Relaxed surfaces of Mn2FeRu5 (Amm2)

Miller indices refer to the conventional cell with roughly a = 4.2 Å, b = 5.3 Å, c = 9.2 Å. A slab's termination, or an adsorbate's site, needn't be the most stable one. Unless it was free, the lattice is the bulk crystal's, which may come from another functional.

A (100) slab with H added as an adsorbate (Fe9HMn18Ru45, net moment 13.4 μB), relaxed in r2SCAN with the first 36 atoms held:
73
Lattice="-7.8556 4.6679 0 -0.2327 -9.3357 0 0 0 25.1423" pbc="T T F"
Mn -5.366 -3.127 5.862
Mn -7.907 1.541 5.862
Mn -2.593 1.541 5.862
Ru -4.116 -5.467 6.042
Ru -1.432 -5.465 6.032
Ru -8.028 -3.107 6.042
Ru -2.713 -3.107 6.042
Ru -6.657 -0.8 6.042
Ru -3.973 -0.797 6.032
Ru -1.342 -0.8 6.042
Ru -5.254 1.561 6.042
Ru -6.514 3.871 6.032
Ru -1.528 -7.019 8.081
Mn -2.776 -4.666 8.125
Ru -5.428 -4.638 8.081
Ru -4.069 -2.351 8.081
Fe -6.75 -2.305 8.095
Fe -1.435 -2.305 8.095
Ru -7.969 0.03 8.081
Mn -5.317 0.002 8.125
Ru -2.654 0.03 8.081
Mn -0.003 0.002 8.125
Ru -6.61 2.317 8.081
Fe -3.976 2.363 8.095
Ru -4.114 -5.473 10.249
Ru -1.456 -5.451 10.249
Ru -8.022 -3.106 10.249
Mn -5.36 -3.131 10.249
Ru -2.708 -3.106 10.249
Ru -6.655 -0.805 10.249
Ru -3.997 -0.783 10.249
Ru -1.34 -0.805 10.249
Mn -7.901 1.537 10.249
Mn -2.586 1.537 10.249
Ru -5.248 1.562 10.249
Ru -6.538 3.885 10.249
Mn -0.25 -9.324 12.369
Ru -1.507 -6.999 12.386
Ru -5.436 -4.663 12.39
Mn -2.788 -4.659 12.375
Ru -0.12 -4.666 12.386
Fe -6.742 -2.31 12.377
Ru -4.051 -2.331 12.39
Fe -1.429 -2.309 12.375
Mn -5.334 0.01 12.369
Ru -2.664 0.005 12.387
Ru -6.593 2.338 12.387
Fe -3.97 2.36 12.375
Mn -2.802 -7.806 14.517
Ru -4.106 -5.495 14.534
Ru -1.471 -5.442 14.54
Ru -8.001 -3.105 14.541
Mn -5.336 -3.146 14.539
Ru -2.684 -3.103 14.534
Ru -6.645 -0.824 14.541
Ru -4.011 -0.775 14.53
Ru -1.326 -0.817 14.529
Mn -7.886 1.525 14.517
Ru -5.231 1.555 14.529
Ru -6.552 3.893 14.53
Ru -1.475 -6.997 16.603
Ru -5.441 -4.728 16.643
Fe -6.714 -2.326 16.64
Ru -3.997 -2.297 16.643
Fe -1.393 -2.326 16.608
Ru -7.962 -0.027 16.603
Ru -2.65 -0.035 16.595
Ru -6.551 2.344 16.595
Fe -3.938 2.336 16.608
Mn -2.788 -4.659 16.703
Mn -5.328 0.014 16.704
Mn -0.019 0.005 16.704
H -5.259 -3.191 17.639

A (100) slab with H added as an adsorbate (Fe9HMn18Ru45, net moment 13.2 μB), relaxed in r2SCAN with the first 36 atoms held:
73
Lattice="-7.8556 4.6679 0 -0.2327 -9.3357 0 0 0 25.1423" pbc="T T F"
Mn -2.775 -4.667 5.926
Mn -5.316 0.001 5.926
Mn -0.001 0.001 5.926
Ru -1.48 -7.005 6.029
Ru -5.417 -4.687 6.029
Fe -6.716 -2.325 6.026
Ru -4.02 -2.337 6.029
Fe -1.401 -2.325 6.026
Ru -7.958 -0.019 6.029
Ru -2.643 -0.019 6.029
Ru -6.561 2.331 6.029
Fe -3.942 2.343 6.026
Ru -4.101 -5.484 8.096
Ru -1.464 -5.446 8.095
Ru -8.006 -3.112 8.096
Mn -5.348 -3.138 8.115
Ru -2.692 -3.112 8.096
Ru -6.642 -0.816 8.096
Ru -4.005 -0.778 8.095
Ru -1.327 -0.816 8.096
Mn -7.888 1.529 8.115
Mn -2.574 1.529 8.115
Ru -5.233 1.556 8.096
Ru -6.546 3.89 8.095
Ru -1.514 -7.006 10.249
Ru -5.433 -4.657 10.249
Mn -2.78 -4.664 10.249
Ru -0.118 -4.657 10.249
Fe -6.757 -2.301 10.249
Ru -4.055 -2.338 10.249
Fe -1.443 -2.301 10.249
Mn -5.321 0.004 10.249
Ru -2.659 0.011 10.249
Mn -0.007 0.004 10.249
Ru -6.596 2.33 10.249
Fe -3.984 2.367 10.249
Ru -4.116 -5.47 12.381
Ru -1.447 -5.459 12.393
Ru -8.026 -3.109 12.385
Mn -5.364 -3.13 12.369
Ru -2.708 -3.107 12.379
Ru -6.654 -0.804 12.379
Ru -3.985 -0.787 12.393
Ru -1.339 -0.8 12.385
Mn -7.904 1.54 12.369
Mn -2.589 1.538 12.374
Ru -5.251 1.563 12.381
Ru -6.531 3.881 12.395
Mn -2.776 -4.663 14.506
Fe -6.748 -2.305 14.531
Fe -1.434 -2.307 14.531
Mn -5.32 0 14.506
Mn -0.005 0.003 14.542
Fe -3.966 2.357 14.534
Ru -1.523 -7.017 14.558
Ru -5.426 -4.642 14.553
Ru -4.068 -2.354 14.55
Ru -7.966 0.03 14.55
Ru -2.653 0.025 14.558
Ru -6.606 2.317 14.553
Ru -4.117 -5.473 16.589
Ru -1.438 -5.446 16.604
Ru -8.014 -3.077 16.636
Ru -2.711 -3.101 16.588
Ru -6.661 -0.805 16.588
Ru -3.993 -0.801 16.604
Ru -1.362 -0.826 16.636
Ru -5.25 1.564 16.589
Ru -6.498 3.861 16.622
Mn -5.366 -3.133 16.758
Mn -7.902 1.543 16.758
Mn -2.597 1.543 16.762
H -1.105 0.656 17.678

A (100) slab with OH added as an adsorbate (Fe9HMn18ORu45, net moment 12.8 μB), relaxed in r2SCAN with the first 36 atoms held:
74
Lattice="-7.8556 4.6679 0 -0.2327 -9.3357 0 0 0 25.1423" pbc="T T F"
Mn -5.366 -3.127 5.862
Mn -7.907 1.541 5.862
Mn -2.593 1.541 5.862
Ru -4.116 -5.467 6.042
Ru -1.432 -5.465 6.032
Ru -8.028 -3.107 6.042
Ru -2.713 -3.107 6.042
Ru -6.657 -0.8 6.042
Ru -3.973 -0.797 6.032
Ru -1.342 -0.8 6.042
Ru -5.254 1.561 6.042
Ru -6.514 3.871 6.032
Ru -1.528 -7.019 8.081
Mn -2.776 -4.666 8.125
Ru -5.428 -4.638 8.081
Ru -4.069 -2.351 8.081
Fe -6.75 -2.305 8.095
Fe -1.435 -2.305 8.095
Ru -7.969 0.03 8.081
Mn -5.317 0.002 8.125
Ru -2.654 0.03 8.081
Mn -0.003 0.002 8.125
Ru -6.61 2.317 8.081
Fe -3.976 2.363 8.095
Ru -4.114 -5.473 10.249
Ru -1.456 -5.451 10.249
Ru -8.022 -3.106 10.249
Mn -5.36 -3.131 10.249
Ru -2.708 -3.106 10.249
Ru -6.655 -0.805 10.249
Ru -3.997 -0.783 10.249
Ru -1.34 -0.805 10.249
Mn -7.901 1.537 10.249
Mn -2.586 1.537 10.249
Ru -5.248 1.562 10.249
Ru -6.538 3.885 10.249
Mn -0.244 -9.327 12.378
Ru -1.511 -7.003 12.383
Ru -5.435 -4.663 12.393
Mn -2.785 -4.654 12.363
Ru -0.117 -4.664 12.384
Fe -6.747 -2.308 12.395
Ru -4.055 -2.334 12.386
Fe -1.43 -2.304 12.376
Mn -5.333 0.005 12.367
Ru -2.661 0.002 12.387
Ru -6.595 2.337 12.388
Fe -3.975 2.356 12.367
Ru -4.105 -5.49 14.522
Ru -6.776 -5.444 14.545
Ru -1.474 -5.446 14.525
Ru -8.011 -3.112 14.546
Mn -5.35 -3.146 14.546
Ru -2.689 -3.104 14.528
Ru -6.649 -0.818 14.544
Ru -4.013 -0.775 14.524
Mn -7.897 1.52 14.512
Mn -2.584 1.53 14.504
Ru -5.235 1.552 14.52
Ru -1.324 -0.806 14.563
Ru -1.556 -6.998 16.579
Ru -5.415 -4.717 16.633
Ru -0.132 -4.688 16.601
Ru -3.989 -2.298 16.6
Fe -1.417 -2.317 16.608
Ru -2.662 0.006 16.599
Ru -6.603 2.288 16.584
Fe -3.983 2.361 16.598
Mn -2.802 -4.653 16.672
Fe -6.74 -2.284 16.694
Mn -5.331 0.006 16.698
Mn -0.029 -0.003 16.746
O -6.844 -3.778 18.046
H -6.847 -3.773 19.007

A (100) slab with OH added as an adsorbate (Fe9HMn18ORu45, net moment 13.2 μB), relaxed in r2SCAN with the first 36 atoms held:
74
Lattice="-7.8556 4.6679 0 -0.2327 -9.3357 0 0 0 25.1423" pbc="T T F"
Mn -5.366 -3.127 5.862
Mn -7.907 1.541 5.862
Mn -2.593 1.541 5.862
Ru -4.116 -5.467 6.042
Ru -1.432 -5.465 6.032
Ru -8.028 -3.107 6.042
Ru -2.713 -3.107 6.042
Ru -6.657 -0.8 6.042
Ru -3.973 -0.797 6.032
Ru -1.342 -0.8 6.042
Ru -5.254 1.561 6.042
Ru -6.514 3.871 6.032
Ru -1.528 -7.019 8.081
Mn -2.776 -4.666 8.125
Ru -5.428 -4.638 8.081
Ru -4.069 -2.351 8.081
Fe -6.75 -2.305 8.095
Fe -1.435 -2.305 8.095
Ru -7.969 0.03 8.081
Mn -5.317 0.002 8.125
Ru -2.654 0.03 8.081
Mn -0.003 0.002 8.125
Ru -6.61 2.317 8.081
Fe -3.976 2.363 8.095
Ru -4.114 -5.473 10.249
Ru -1.456 -5.451 10.249
Ru -8.022 -3.106 10.249
Mn -5.36 -3.131 10.249
Ru -2.708 -3.106 10.249
Ru -6.655 -0.805 10.249
Ru -3.997 -0.783 10.249
Ru -1.34 -0.805 10.249
Mn -7.901 1.537 10.249
Mn -2.586 1.537 10.249
Ru -5.248 1.562 10.249
Ru -6.538 3.885 10.249
Ru -1.51 -7.001 12.389
Ru -5.438 -4.666 12.386
Mn -2.787 -4.66 12.37
Ru -0.12 -4.666 12.389
Fe -6.744 -2.314 12.377
Ru -4.056 -2.334 12.384
Fe -1.436 -2.313 12.389
Mn -5.326 0.005 12.373
Ru -2.657 0.002 12.382
Mn -0.017 0.003 12.369
Ru -6.594 2.33 12.385
Fe -3.969 2.359 12.378
Ru -4.097 -5.489 14.545
Ru -1.471 -5.446 14.538
Ru -8.004 -3.12 14.527
Mn -5.343 -3.142 14.521
Ru -2.702 -3.108 14.524
Ru -6.641 -0.822 14.525
Ru -4.011 -0.789 14.544
Ru -1.332 -0.822 14.55
Mn -7.894 1.53 14.522
Mn -2.571 1.521 14.517
Ru -5.231 1.553 14.532
Ru -6.555 3.881 14.528
Fe -4.175 -6.991 16.604
Ru -1.483 -7.003 16.599
Ru -5.457 -4.715 16.591
Fe -6.697 -2.34 16.597
Ru -4.095 -2.344 16.632
Ru -7.927 -0.05 16.583
Ru -2.64 0.042 16.6
Ru -6.566 2.322 16.604
Mn -0.236 -9.332 16.697
Mn -2.786 -4.694 16.706
Fe -1.356 -2.312 16.659
Mn -5.302 -0.002 16.688
O -2.607 -3.153 18.014
H -2.603 -3.125 18.975
